Relaxed surfaces of Ru7IrO16 (Immm)

Miller indices refer to the conventional cell with roughly a = 6.4 Å, b = 6.4 Å, c = 12.6 Å. A slab's termination, or an adsorbate's site, needn't be the most stable one. Unless it was free, the lattice is the bulk crystal's, which may come from another functional.

A (010) slab (3 Ir, 48 O and 21 Ru atoms), relaxed in RPBE:
72
Lattice="6.4456 0 0 0 12.5748 0 0 0 23.3764" pbc="T T F"
O 0 4.706 7.22
O 0 7.869 7.22
O 0 1.577 7.305
O 0 10.998 7.305
Ru 0 0 8.382
O 2.005 0 8.399
O 4.44 0 8.399
O 1.999 3.146 8.403
O 4.447 3.146 8.403
Ru 0 3.167 8.363
Ir 0 6.287 8.419
O 1.989 6.287 8.431
O 4.456 6.287 8.431
Ru 0 9.408 8.363
O 1.999 9.429 8.403
O 4.447 9.429 8.403
Ru 3.223 1.571 8.548
Ru 3.223 11.004 8.548
Ru 3.223 4.709 8.563
Ru 3.223 7.866 8.563
O 0 1.56 9.724
O 0 4.686 9.711
O 0 7.889 9.711
O 0 11.014 9.724
O 3.223 1.581 10.448
O 3.223 10.994 10.448
O 3.223 4.714 10.45
O 3.223 7.861 10.45
O 1.238 0 11.688
Ir 3.223 0 11.688
O 5.208 0 11.688
Ru 0 1.576 11.688
O 1.246 3.142 11.688
O 5.2 3.142 11.688
Ru 3.223 3.151 11.688
Ru 0 4.715 11.688
O 1.247 6.287 11.688
Ru 3.223 6.287 11.688
O 5.199 6.287 11.688
Ru 0 7.859 11.688
O 1.246 9.433 11.688
Ru 3.223 9.424 11.688
O 5.2 9.433 11.688
Ru 0 10.999 11.688
O 3.223 1.581 12.928
O 3.223 4.714 12.926
O 3.223 7.861 12.926
O 3.223 10.994 12.928
O 0 1.56 13.653
O 0 4.686 13.665
O 0 7.889 13.665
O 0 11.014 13.653
Ru 3.223 1.571 14.829
Ru 3.223 4.709 14.814
Ru 3.223 7.866 14.814
Ru 3.223 11.004 14.829
O 1.989 6.287 14.946
O 4.456 6.287 14.946
Ru 0 0 14.994
O 2.005 0 14.978
O 4.44 0 14.978
O 1.999 3.146 14.974
O 4.447 3.146 14.974
Ru 0 3.167 15.014
Ir 0 6.287 14.957
Ru 0 9.408 15.014
O 1.999 9.429 14.974
O 4.447 9.429 14.974
O 0 1.577 16.071
O 0 10.998 16.071
O 0 4.706 16.156
O 0 7.869 16.156

A (010) slab with H added as an adsorbate (1 H, 3 Ir, 48 O and 21 Ru atoms), relaxed in RPBE with the first 44 atoms held:
73
Lattice="6.4456 0 0 0 12.5748 0 0 0 23.3764" pbc="T T F"
O 0 4.706 5.97
O 0 7.869 5.97
O 0 1.577 6.055
O 0 10.998 6.055
Ru 0 0 7.132
O 2.005 0 7.149
O 4.44 0 7.149
Ru 0 3.167 7.113
Ru 0 9.408 7.113
O 1.999 3.146 7.153
O 4.447 3.146 7.153
Ir 0 6.287 7.169
O 1.989 6.287 7.181
O 4.456 6.287 7.181
O 1.999 9.429 7.153
O 4.447 9.429 7.153
Ru 3.223 1.571 7.298
Ru 3.223 4.709 7.313
Ru 3.223 7.866 7.313
Ru 3.223 11.004 7.298
O 0 1.56 8.474
O 0 4.686 8.461
O 0 7.889 8.461
O 0 11.014 8.474
O 3.223 1.581 9.198
O 3.223 4.714 9.2
O 3.223 7.861 9.2
O 3.223 10.994 9.198
O 1.238 0 10.438
Ir 3.223 0 10.438
O 5.208 0 10.438
Ru 0 1.576 10.438
O 1.246 3.142 10.438
O 5.2 3.142 10.438
Ru 3.223 3.151 10.438
Ru 0 4.715 10.438
O 1.247 6.287 10.438
Ru 3.223 6.287 10.438
O 5.199 6.287 10.438
Ru 0 7.859 10.438
O 1.246 9.433 10.438
Ru 3.223 9.424 10.438
O 5.2 9.433 10.438
Ru 0 10.999 10.438
O 3.223 1.581 11.676
O 3.225 4.715 11.677
O 3.227 7.859 11.678
O 3.226 10.993 11.679
O 6.438 1.564 12.398
O 6.433 4.696 12.417
O 6.439 7.884 12.429
O 6.433 11.028 12.415
Ru 3.212 1.572 13.575
Ru 3.213 4.709 13.566
Ru 3.207 7.867 13.565
Ru 3.213 11.003 13.582
O 1.997 0.007 13.725
O 4.43 0.008 13.74
O 1.986 3.14 13.709
O 4.44 3.139 13.725
Ru 6.434 3.143 13.746
O 1.982 6.284 13.7
O 4.448 6.291 13.734
Ir 6.442 6.258 13.701
O 1.979 9.433 13.702
O 4.449 9.424 13.736
Ru 6.44 9.467 13.708
Ru 6.435 0.025 13.753
O 0.002 11.025 14.807
O 0 1.575 14.866
O 0 4.69 14.876
O 0.093 7.838 15.069
H 5.822 7.796 15.725

A (010) slab with H added as an adsorbate (1 H, 3 Ir, 48 O and 21 Ru atoms), relaxed in RPBE with the first 44 atoms held:
73
Lattice="6.4456 0 0 0 12.5748 0 0 0 23.3764" pbc="T T F"
O 0 4.706 5.97
O 0 7.869 5.97
O 0 1.577 6.055
O 0 10.998 6.055
Ru 0 0 7.132
O 2.005 0 7.149
O 4.44 0 7.149
Ru 0 3.167 7.113
Ru 0 9.408 7.113
O 1.999 3.146 7.153
O 4.447 3.146 7.153
Ir 0 6.287 7.169
O 1.989 6.287 7.181
O 4.456 6.287 7.181
O 1.999 9.429 7.153
O 4.447 9.429 7.153
Ru 3.223 1.571 7.298
Ru 3.223 4.709 7.313
Ru 3.223 7.866 7.313
Ru 3.223 11.004 7.298
O 0 1.56 8.474
O 0 4.686 8.461
O 0 7.889 8.461
O 0 11.014 8.474
O 3.223 1.581 9.198
O 3.223 4.714 9.2
O 3.223 7.861 9.2
O 3.223 10.994 9.198
O 1.238 0 10.438
Ir 3.223 0 10.438
O 5.208 0 10.438
Ru 0 1.576 10.438
O 1.246 3.142 10.438
O 5.2 3.142 10.438
Ru 3.223 3.151 10.438
Ru 0 4.715 10.438
O 1.247 6.287 10.438
Ru 3.223 6.287 10.438
O 5.199 6.287 10.438
Ru 0 7.859 10.438
O 1.246 9.433 10.438
Ru 3.223 9.424 10.438
O 5.2 9.433 10.438
Ru 0 10.999 10.438
O 3.223 1.581 11.676
O 3.223 4.715 11.675
O 3.223 7.86 11.676
O 3.223 10.994 11.677
O 0 1.568 12.399
O 0 4.699 12.416
O 0 7.88 12.432
O 0 11.026 12.42
Ru 3.223 1.572 13.573
Ru 3.223 4.708 13.563
Ru 3.223 7.869 13.565
Ru 3.223 11.007 13.578
O 2.004 0.008 13.732
O 4.441 0.008 13.732
Ru 0 3.147 13.747
O 1.995 3.142 13.716
O 4.45 3.142 13.716
Ir 0 6.245 13.697
O 1.99 6.283 13.709
O 4.456 6.283 13.709
O 1.986 9.437 13.709
O 4.459 9.437 13.709
Ru 0 9.489 13.704
Ru 0 0.023 13.758
O 0 11.038 14.838
O 0 1.578 14.853
O 0 4.683 14.896
O 0 7.84 14.99
H 0 7.746 15.954

A (010) slab with O2H added as an adsorbate (1 H, 3 Ir, 50 O and 21 Ru atoms), relaxed in RPBE with the first 44 atoms held:
75
Lattice="6.4456 0 0 0 12.5748 0 0 0 23.3764" pbc="T T F"
O 0 4.706 5.97
O 0 7.869 5.97
O 0 1.577 6.055
O 0 10.998 6.055
Ru 0 0 7.132
O 2.005 0 7.149
O 4.44 0 7.149
Ru 0 3.167 7.113
Ru 0 9.408 7.113
O 1.999 3.146 7.153
O 4.447 3.146 7.153
Ir 0 6.287 7.169
O 1.989 6.287 7.181
O 4.456 6.287 7.181
O 1.999 9.429 7.153
O 4.447 9.429 7.153
Ru 3.223 1.571 7.298
Ru 3.223 4.709 7.313
Ru 3.223 7.866 7.313
Ru 3.223 11.004 7.298
O 0 1.56 8.474
O 0 4.686 8.461
O 0 7.889 8.461
O 0 11.014 8.474
O 3.223 1.581 9.198
O 3.223 4.714 9.2
O 3.223 7.861 9.2
O 3.223 10.994 9.198
O 1.238 0 10.438
Ir 3.223 0 10.438
O 5.208 0 10.438
Ru 0 1.576 10.438
O 1.246 3.142 10.438
O 5.2 3.142 10.438
Ru 3.223 3.151 10.438
Ru 0 4.715 10.438
O 1.247 6.287 10.438
Ru 3.223 6.287 10.438
O 5.199 6.287 10.438
Ru 0 7.859 10.438
O 1.246 9.433 10.438
Ru 3.223 9.424 10.438
O 5.2 9.433 10.438
Ru 0 10.999 10.438
O 3.223 1.585 11.666
O 3.223 4.714 11.678
O 3.223 7.862 11.662
O 3.223 10.996 11.716
O 0 1.566 12.399
O 0 4.688 12.417
O 0 7.886 12.408
O 0 11.013 12.39
Ru 3.223 7.872 13.542
Ru 3.223 1.573 13.558
Ru 3.223 4.712 13.563
Ru 0 0.006 13.725
O 1.994 0.024 13.691
O 4.452 0.024 13.692
O 2 3.147 13.719
O 4.446 3.147 13.719
Ir 0 6.294 13.708
O 1.991 6.294 13.692
O 4.455 6.294 13.693
Ru 0 9.403 13.747
O 1.99 9.407 13.696
O 4.455 9.408 13.696
Ru 3.223 11.023 13.708
Ru 0 3.159 13.764
O 0 1.576 14.835
O 0 10.998 14.784
O 0 4.708 14.891
O 0 7.873 14.913
O 3.218 10.939 15.62
O 3.22 12.219 16.298
H 3.202 11.906 17.225

A (010) slab with O2H added as an adsorbate (1 H, 3 Ir, 50 O and 21 Ru atoms), relaxed in RPBE with the first 44 atoms held:
75
Lattice="6.4456 0 0 0 12.5748 0 0 0 23.3764" pbc="T T F"
O 0 4.706 5.97
O 0 7.869 5.97
O 0 1.577 6.055
O 0 10.998 6.055
Ru 0 0 7.132
O 2.005 0 7.149
O 4.44 0 7.149
Ru 0 3.167 7.113
Ru 0 9.408 7.113
O 1.999 3.146 7.153
O 4.447 3.146 7.153
Ir 0 6.287 7.169
O 1.989 6.287 7.181
O 4.456 6.287 7.181
O 1.999 9.429 7.153
O 4.447 9.429 7.153
Ru 3.223 1.571 7.298
Ru 3.223 4.709 7.313
Ru 3.223 7.866 7.313
Ru 3.223 11.004 7.298
O 0 1.56 8.474
O 0 4.686 8.461
O 0 7.889 8.461
O 0 11.014 8.474
O 3.223 1.581 9.198
O 3.223 4.714 9.2
O 3.223 7.861 9.2
O 3.223 10.994 9.198
O 1.238 0 10.438
Ir 3.223 0 10.438
O 5.208 0 10.438
Ru 0 1.576 10.438
O 1.246 3.142 10.438
O 5.2 3.142 10.438
Ru 3.223 3.151 10.438
Ru 0 4.715 10.438
O 1.247 6.287 10.438
Ru 3.223 6.287 10.438
O 5.199 6.287 10.438
Ru 0 7.859 10.438
O 1.246 9.433 10.438
Ru 3.223 9.424 10.438
O 5.2 9.433 10.438
Ru 0 10.999 10.438
O 3.22 1.572 11.7
O 3.221 4.717 11.668
O 3.226 7.863 11.679
O 3.228 10.993 11.672
O 0.014 1.562 12.39
O 0.012 4.706 12.414
O 0.003 7.891 12.409
O 0.01 10.988 12.394
Ru 3.224 4.708 13.551
Ru 3.229 7.872 13.566
Ru 3.237 11.019 13.565
Ru 0.016 0.032 13.717
O 2.009 0.002 13.692
Ru 0.019 3.132 13.733
O 1.99 3.171 13.727
O 4.469 3.153 13.662
Ir 0.004 6.295 13.698
O 1.996 6.295 13.698
O 4.456 6.289 13.693
O 2.014 9.438 13.723
O 4.45 9.433 13.72
O 4.469 12.569 13.715
Ru 3.245 1.585 13.758
Ru 0.008 9.413 13.761
O 6.429 4.699 14.839
O 0.005 11.012 14.759
O 6.378 1.572 14.928
O 6.445 7.875 14.908
O 3.173 1.654 15.67
H 5.058 1.293 15.93
O 4.213 1.122 16.463

A (114) slab (4 Ir, 64 O and 28 Ru atoms, net moment 0.5 μB), relaxed in r2SCAN:
96
Lattice="8.9828 0 0 -4.4943 10.9375 0 0 0 23.6816" pbc="T T F"
O 0.952 0.21 7.321
O 5.433 0.222 7.299
O 1.303 2.948 7.298
O 5.793 2.96 7.315
O 0.949 5.691 7.312
O 5.405 5.676 7.28
O -3.153 8.406 7.288
O 1.303 8.431 7.306
Ru 0.12 1.717 8.036
Ru 4.615 1.725 8.041
Ru 2.12 4.45 8.039
Ru 6.616 4.477 8.033
Ru 0.13 7.196 8.039
Ir 4.592 7.189 8.041
Ru -2.37 9.907 8.042
Ru 2.123 9.938 8.034
O 3.148 0.636 8.784
O 7.644 0.627 8.785
O -0.903 3.364 8.777
O 3.581 3.367 8.784
O -1.351 6.11 8.767
O 3.145 6.085 8.795
O -0.899 8.84 8.79
O 3.603 8.819 8.773
O 0.867 1.945 9.796
O 5.363 1.943 9.799
O 1.373 4.68 9.801
O 5.86 4.689 9.788
O 0.874 7.408 9.802
O 5.359 7.441 9.828
O -3.116 10.15 9.804
O 1.385 10.144 9.798
Ru 6.763 0.816 10.548
Ru 4.466 3.551 10.547
Ru -2.229 6.294 10.538
Ru 2.274 0.82 10.553
Ir -0.028 3.557 10.552
Ru 2.272 6.286 10.566
Ru -0.019 9.016 10.55
Ru 4.461 9.03 10.562
O 3.106 2.441 11.341
O 7.59 2.436 11.345
O -0.867 5.179 11.345
O 3.634 5.169 11.341
O -1.383 7.908 11.341
O 3.101 7.907 11.346
O -0.852 10.638 11.339
O 3.629 10.645 11.347
O 1.387 0.991 12.34
O 5.886 0.996 12.336
O 0.851 3.731 12.343
O 5.353 3.723 12.335
O 1.382 6.461 12.341
O 5.88 6.462 12.336
O -3.636 9.2 12.341
O 0.866 9.19 12.337
Ru 2.219 2.611 13.128
Ru 6.713 2.615 13.133
Ru 4.521 5.339 13.12
Ru 0.018 5.353 13.131
Ru -2.274 8.083 13.116
Ru 2.227 8.075 13.144
Ir 0.027 10.812 13.129
Ru 4.515 10.818 13.135
O 3.626 1.487 13.886
O 8.112 1.488 13.883
O -1.387 4.225 13.884
O 3.115 4.219 13.878
O 3.623 6.928 13.853
O -0.875 6.961 13.879
O -1.375 9.689 13.881
O 3.121 9.68 13.894
O 0.912 0.064 14.898
O 5.396 0.067 14.905
O 1.345 2.795 14.898
O 5.832 2.805 14.897
O 0.898 5.529 14.892
O 5.378 5.55 14.908
O -3.147 8.284 14.886
O 1.35 8.259 14.915
Ru -0.122 1.706 15.641
Ru 4.373 1.714 15.645
Ru 6.858 4.431 15.648
Ru 2.368 4.461 15.64
Ru -0.131 7.173 15.643
Ir 4.389 7.18 15.64
Ru -2.121 9.919 15.643
Ru 2.366 9.892 15.649
O 3.19 0.484 16.384
O 7.683 0.472 16.367
O -0.94 3.21 16.383
O 3.541 3.222 16.361
O -1.304 5.938 16.376
O 3.152 5.963 16.393
O -0.95 8.678 16.369
O 3.577 8.693 16.402

A (100) slab (4 Ir, 64 O and 28 Ru atoms, net moment 7.7 μB), relaxed in r2SCAN:
96
Lattice="6.3528 0 0 0 12.4801 0 0 0 26.4333" pbc="T T F"
O 0 0 7.241
O 0 3.121 7.233
O 0 6.24 7.237
O 0 9.359 7.233
Ru 0 1.561 8.345
Ru 0 4.676 8.339
Ru 0 7.804 8.339
Ru 0 10.919 8.345
O 1.967 1.576 8.401
O 4.386 1.576 8.401
O 1.962 4.68 8.384
O 4.391 4.68 8.384
O 1.962 7.8 8.384
O 4.391 7.8 8.384
O 1.967 10.905 8.401
O 4.386 10.905 8.401
Ir 3.176 0 8.528
Ru 3.176 3.133 8.581
Ru 3.176 6.24 8.587
Ru 3.176 9.347 8.581
O 0 6.24 9.647
O 0 0 9.655
O 0 3.122 9.651
O 0 9.359 9.651
O 3.176 0 10.442
O 3.176 3.124 10.437
O 3.176 6.24 10.438
O 3.176 9.356 10.437
Ru 0 0 11.578
O 1.239 1.56 11.611
O 5.113 1.56 11.611
Ru 0 3.115 11.584
O 1.232 4.676 11.613
O 5.121 4.676 11.613
Ir 0 6.24 11.592
O 1.232 7.804 11.613
O 5.121 7.804 11.613
Ru 0 9.365 11.584
O 1.239 10.92 11.611
O 5.113 10.92 11.611
Ru 3.176 1.565 11.664
Ru 3.176 4.684 11.675
Ru 3.176 7.796 11.675
Ru 3.176 10.915 11.664
O 3.176 0 12.899
O 3.176 3.119 12.911
O 3.176 6.24 12.916
O 3.176 9.361 12.911
O 0 0 13.517
O 0 3.121 13.523
O 0 6.24 13.535
O 0 9.359 13.523
Ir 3.176 0 14.842
Ru 0 1.556 14.758
O 1.944 1.564 14.821
O 4.409 1.564 14.821
Ru 3.176 3.125 14.85
Ru 0 4.675 14.769
O 1.937 4.68 14.822
O 4.416 4.68 14.822
Ru 0 7.805 14.769
O 1.937 7.8 14.822
O 4.416 7.8 14.822
Ru 3.176 9.355 14.85
Ru 0 10.924 14.758
O 1.944 10.916 14.821
O 4.409 10.916 14.821
Ru 3.176 6.24 14.855
O 0 0 15.995
O 0 3.116 15.997
O 0 6.24 15.992
O 0 9.364 15.997
O 3.176 0 16.786
O 3.176 3.119 16.782
O 3.176 6.24 16.779
O 3.176 9.362 16.782
Ru 0 0 17.847
Ru 0 3.107 17.852
Ir 0 6.24 17.906
Ru 0 9.373 17.852
O 1.214 1.56 18.049
O 5.138 1.56 18.049
O 1.21 4.664 18.032
O 5.143 4.664 18.032
O 1.21 7.816 18.032
O 5.143 7.816 18.032
O 1.214 10.921 18.049
O 5.138 10.921 18.049
Ru 3.176 1.564 18.095
Ru 3.176 4.679 18.088
Ru 3.176 7.801 18.088
Ru 3.176 10.916 18.095
O 3.176 0 19.196
O 3.176 3.119 19.2
O 3.176 6.24 19.192
O 3.176 9.361 19.2

A (010) slab (4 Ir, 64 O and 28 Ru atoms, net moment 4 μB), relaxed in r2SCAN:
96
Lattice="6.3508 0 0 0 12.4801 0 0 0 26.435" pbc="T T F"
O 0 1.546 7.176
O 0 4.638 7.241
O 0 7.842 7.241
O 0 10.935 7.176
Ru 0 0 8.312
Ru 0 3.094 8.304
Ru 0 9.386 8.304
O 1.964 0 8.378
O 4.387 0 8.378
O 1.972 3.11 8.384
O 4.379 3.11 8.384
Ir 0 6.24 8.4
O 1.96 6.24 8.426
O 4.391 6.24 8.426
O 1.972 9.37 8.384
O 4.379 9.37 8.384
Ru 3.175 1.552 8.583
Ru 3.175 4.671 8.584
Ru 3.175 7.809 8.584
Ru 3.175 10.928 8.583
O 0 1.548 9.643
O 0 4.653 9.634
O 0 7.828 9.634
O 0 10.932 9.643
O 3.175 1.564 10.445
O 3.175 4.68 10.44
O 3.175 7.8 10.44
O 3.175 10.916 10.445
O 1.228 0 11.617
O 5.123 0 11.617
Ru 0 1.563 11.578
O 1.235 3.117 11.61
O 5.116 3.117 11.61
Ru 0 4.681 11.566
O 1.237 6.24 11.601
O 5.113 6.24 11.601
Ru 0 7.8 11.566
O 1.235 9.363 11.61
O 5.116 9.363 11.61
Ru 0 10.917 11.578
Ir 3.175 0 11.684
Ru 3.175 3.127 11.681
Ru 3.175 6.24 11.678
Ru 3.175 9.354 11.681
O 3.175 1.566 12.916
O 3.175 4.68 12.918
O 3.175 7.8 12.918
O 3.175 10.914 12.916
O 0 1.56 13.517
O 0 4.674 13.519
O 0 7.806 13.519
O 0 10.92 13.517
Ru 0 0 14.757
O 1.938 0 14.834
O 4.413 0 14.834
Ru 0 3.113 14.754
O 1.94 3.123 14.825
O 4.411 3.123 14.825
Ir 0 6.24 14.751
O 1.948 6.24 14.818
O 4.403 6.24 14.818
Ru 0 9.367 14.754
O 1.94 9.357 14.825
O 4.411 9.357 14.825
Ru 3.175 1.559 14.869
Ru 3.175 4.677 14.857
Ru 3.175 7.803 14.857
Ru 3.175 10.921 14.869
O 0 1.56 15.995
O 0 4.676 15.99
O 0 7.804 15.99
O 0 10.92 15.995
O 3.175 1.587 16.801
O 3.175 4.692 16.792
O 3.175 7.789 16.792
O 3.175 10.893 16.801
Ru 0 1.569 17.851
Ru 0 4.688 17.852
Ru 0 7.792 17.852
Ru 0 10.911 17.851
O 1.216 0 18.009
Ir 3.175 0 18.035
O 5.135 0 18.009
O 1.204 3.13 18.051
Ru 3.175 3.146 18.131
O 5.147 3.13 18.051
O 1.212 6.24 18.057
Ru 3.175 6.24 18.123
O 5.139 6.24 18.057
O 1.204 9.35 18.051
Ru 3.175 9.334 18.131
O 5.147 9.35 18.051
O 3.175 1.602 19.194
O 3.175 10.878 19.194
O 3.175 4.694 19.259
O 3.175 7.786 19.259

A (110) slab (3 Ir, 48 O and 21 Ru atoms, net moment 1.5 μB), relaxed in r2SCAN with the first 32 atoms held:
72
Lattice="7.6884 0 0 -2.4408 7.2906 0 0 0 27.4067" pbc="T T F"
O 5.908 0.198 11.214
O 3.384 2.023 11.208
O 0.844 3.851 11.208
O -1.687 5.665 11.214
O 0.798 1.108 11.701
O 5.96 2.934 11.707
O 3.425 4.759 11.708
O 0.89 6.583 11.707
Ru 2.574 0.914 12.581
Ru 0.049 2.73 12.581
Ru 5.206 4.553 12.581
Ru 2.665 6.382 12.581
O 4.351 0.71 13.455
O 1.825 2.536 13.46
O -0.708 4.352 13.455
O 4.445 6.176 13.454
O 4.403 3.446 13.948
O 1.87 5.269 13.948
O 6.928 1.621 13.954
O -0.662 7.084 13.954
Ru 5.15 1.825 14.827
Ru 2.623 3.644 14.827
Ru 0.096 5.463 14.827
Ir 5.247 7.289 14.827
O 5.908 0.204 15.699
O 3.376 2.019 15.705
O 0.843 3.843 15.705
O -1.682 5.667 15.699
O 0.801 1.112 16.199
O 5.954 2.936 16.198
O 3.421 4.753 16.193
O 0.894 6.578 16.198
O 3.539 4.917 7.146
O 0.929 1.29 7.167
O 6.072 3.107 7.155
O 1.018 6.744 7.155
Ru 2.544 0.847 8.103
Ru -0.005 2.681 8.103
Ru 5.149 4.496 8.099
Ru 2.628 6.31 8.099
O 4.383 0.743 8.928
O 1.839 2.555 8.928
O -0.687 4.392 8.928
O 4.473 6.215 8.928
O 6.936 1.62 9.453
O 4.4 3.432 9.459
O 1.857 5.262 9.459
O -0.666 7.091 9.453
Ru 0.005 0.007 10.332
Ru 5.168 1.825 10.334
Ir 2.625 3.647 10.332
Ru 0.09 5.48 10.334
Ru 2.585 0.916 17.078
Ru 0.048 2.742 17.078
Ru 5.201 4.557 17.075
Ru 2.671 6.378 17.075
O 4.354 0.703 17.945
O 1.829 2.541 17.927
O -0.716 4.352 17.945
O 4.434 6.161 17.955
O 6.961 1.655 18.482
O 4.433 3.449 18.463
O 1.863 5.299 18.463
O -0.64 7.127 18.482
Ru 5.113 1.745 19.323
Ir 2.61 3.626 19.297
Ru 0.032 5.403 19.323
Ru 5.197 7.22 19.298
O 6.008 0.343 20.248
O -1.582 5.806 20.248
O 3.532 2.177 20.257
O 0.943 4.041 20.257

A (112) slab (3 Ir, 48 O and 21 Ru atoms, net moment 0.7 μB), relaxed in r2SCAN with the first 28 atoms held:
72
Lattice="7.6884 0 0 0.0017 8.9828 0 0 0 24.8476" pbc="T T F"
O 6.89 1.366 10.342
O 6.888 5.864 10.347
O 0.761 3.618 10.855
O 0.755 8.104 10.858
Ru 2.527 0 11.052
Ru 2.539 4.491 11.06
O 4.305 0.872 11.256
O 4.312 5.37 11.253
O 5.863 3.125 11.769
O 5.868 7.61 11.764
Ru 7.639 2.245 11.964
Ru 7.648 6.736 11.97
O 1.728 1.371 12.167
O 1.735 5.863 12.171
O 3.285 3.612 12.68
O 3.286 8.109 12.673
Ru 5.065 4.49 12.878
Ir 5.066 8.982 12.878
O 6.844 0.872 13.084
O 6.846 5.369 13.077
O 0.708 3.118 13.586
O 0.714 7.61 13.589
Ru 2.483 2.245 13.787
Ru 2.492 6.736 13.793
O 4.263 1.371 13.992
O 4.268 5.856 13.987
O 5.819 3.611 14.503
O 5.826 8.109 14.501
O 3.739 7.846 7.061
O 6.743 0.464 7.287
O 3.55 3.552 7.33
Ru 5.124 4.516 7.555
O 6.835 5.243 7.572
Ru 5.067 8.96 7.651
O 0.87 3.17 8.135
O 0.977 7.714 8.146
Ru 2.589 6.85 8.341
Ru 2.506 2.374 8.368
O 4.314 1.354 8.601
O 4.322 5.839 8.627
O 5.951 3.542 9.029
O 5.967 8.022 9.085
Ir 0.013 4.474 9.202
Ru 0.012 8.923 9.192
O 1.77 0.912 9.437
O 1.77 5.4 9.412
O 3.342 3.115 9.958
O 3.358 7.617 9.951
Ru 5.108 2.226 10.181
Ru 5.103 6.704 10.188
Ru 7.594 4.464 14.66
Ru 7.612 8.96 14.67
O 1.68 0.877 14.886
O 1.642 5.373 14.861
O 3.267 3.149 15.396
O 3.25 7.644 15.419
Ru 4.99 6.698 15.649
Ru 5.005 2.21 15.653
O 6.763 1.309 15.808
O 6.75 5.802 15.791
O 0.713 3.623 16.245
O 0.71 8.114 16.244
Ru 2.487 0.122 16.487
Ir 2.478 4.592 16.484
O 4.118 0.949 16.682
O 4.114 5.432 16.699
Ru 7.597 6.775 17.248
Ru 7.588 2.28 17.283
O 5.88 2.965 17.282
O 5.88 7.385 17.335
O 1.459 1.306 17.549
O 1.439 5.803 17.588

A (123) slab (5 Ir, 80 O and 35 Ru atoms, net moment 2.4 μB), relaxed in r2SCAN with the first 43 atoms held:
120
Lattice="7.6884 0 0 -2.6213 13.9576 0 0 0 26.4067" pbc="T T F"
Ru 4.925 13.929 11.148
O 0.616 5.581 11.317
Ru 4.968 2.377 11.44
O 6.745 3.273 11.409
O 3.194 1.478 11.483
O -0.983 13.14 11.574
Ru 2.391 4.783 11.734
O 3.155 10.386 11.902
Ru -0.182 7.189 12.03
O 1.598 8.089 11.993
O 5.726 6.289 12.068
O 4.169 3.992 12.159
Ru 4.933 9.595 12.326
O 0.619 1.238 12.486
Ru 2.357 12.001 12.621
O 4.13 12.9 12.578
O -0.98 8.797 12.744
O 0.579 11.105 12.651
Ru 2.399 0.449 12.913
O 3.149 6.049 13.071
O 5.725 1.957 13.233
Ir -0.183 2.853 13.203
O 1.597 3.749 13.174
O 1.552 13.615 13.335
Ru 4.924 5.258 13.494
O -2.007 10.867 13.663
O 0.571 6.765 13.829
Ru 2.345 7.663 13.786
O 4.122 8.559 13.755
O 6.704 4.469 13.92
Ru -0.232 10.069 14.08
O 3.153 1.715 14.248
O -1.025 13.376 14.339
O 3.103 11.575 14.414
Ru 4.883 12.476 14.376
O 1.546 9.279 14.505
Ru 4.931 0.924 14.672
O 5.684 6.525 14.832
O 4.128 4.229 14.924
O 0.577 2.434 14.997
Ru 2.355 3.33 14.967
O 6.707 0.126 15.09
Ru -0.224 5.735 15.259
O -1.697 13.924 7.114
O 4.173 11.299 7.261
O 0.875 9.703 7.482
Ru 2.449 10.679 7.45
O 3.463 4.756 7.817
Ru -0.26 13.062 7.765
O 1.637 12.326 7.905
Ru -0.057 1.427 7.951
O 1.598 2.348 7.987
O 5.999 0.536 8.073
Ru 4.957 3.895 8.377
O -1.776 9.507 8.38
O 6.785 3.091 8.563
O 0.788 5.334 8.599
Ir 2.456 6.196 8.606
O 4.18 7.165 8.631
Ru -0.119 8.783 8.784
O 3.288 0.38 8.898
O 3.241 10.089 9.145
Ru 4.982 10.973 9.055
O -0.935 11.912 9.072
O 1.638 7.832 9.274
Ru 2.442 13.504 9.33
O 5.864 5.21 9.46
O 0.674 1.007 9.73
Ru 2.407 1.934 9.673
O 4.216 2.766 9.665
O 4.183 12.644 9.801
Ru -0.095 4.347 9.915
O 0.65 9.915 10.147
O -0.917 7.67 10.189
Ru 5.022 6.801 10.252
O 1.641 3.539 10.409
O 3.27 5.823 10.368
Ru 2.396 9.096 10.576
O 5.783 0.756 10.733
O 1.612 12.432 10.799
O -1.954 10.629 10.887
Ir -0.179 11.533 10.868
O 4.187 8.358 11.016
O 0.53 11.314 15.401
Ir 4.874 8.106 15.532
O -1.049 9.034 15.507
O 3.085 7.221 15.615
O 1.537 4.966 15.693
Ru 2.283 10.525 15.884
O 5.694 2.163 15.993
O 1.46 13.846 16.055
O -2.05 12.077 16.17
Ru -0.255 12.905 16.159
O 4.019 9.663 16.341
Ru 7.427 1.365 16.499
O 0.524 7.037 16.595
O 3.111 2.934 16.737
Ru 4.92 3.753 16.71
O 6.643 4.699 16.673
O 1.489 0.524 16.943
Ru 2.26 6.141 17.106
Ru -0.209 8.723 17.24
O 1.412 9.56 17.229
O 3.079 11.802 17.249
O 5.66 7.678 17.29
O 4.013 5.312 17.42
Ru 4.884 10.968 17.479
O 6.551 0.369 17.804
O 0.541 12.512 17.83
Ir 2.244 13.48 17.846
O 0.528 2.641 17.865
Ru 2.366 1.836 18.05
O -1.3 10.087 18.006
O 5.702 3.349 18.418
O 1.265 5.21 18.361
Ru -0.362 4.299 18.472
O 3.876 0.986 18.597
Ru 4.914 6.577 18.572
O 3.244 7.138 18.828
O 6.23 5.704 19.442
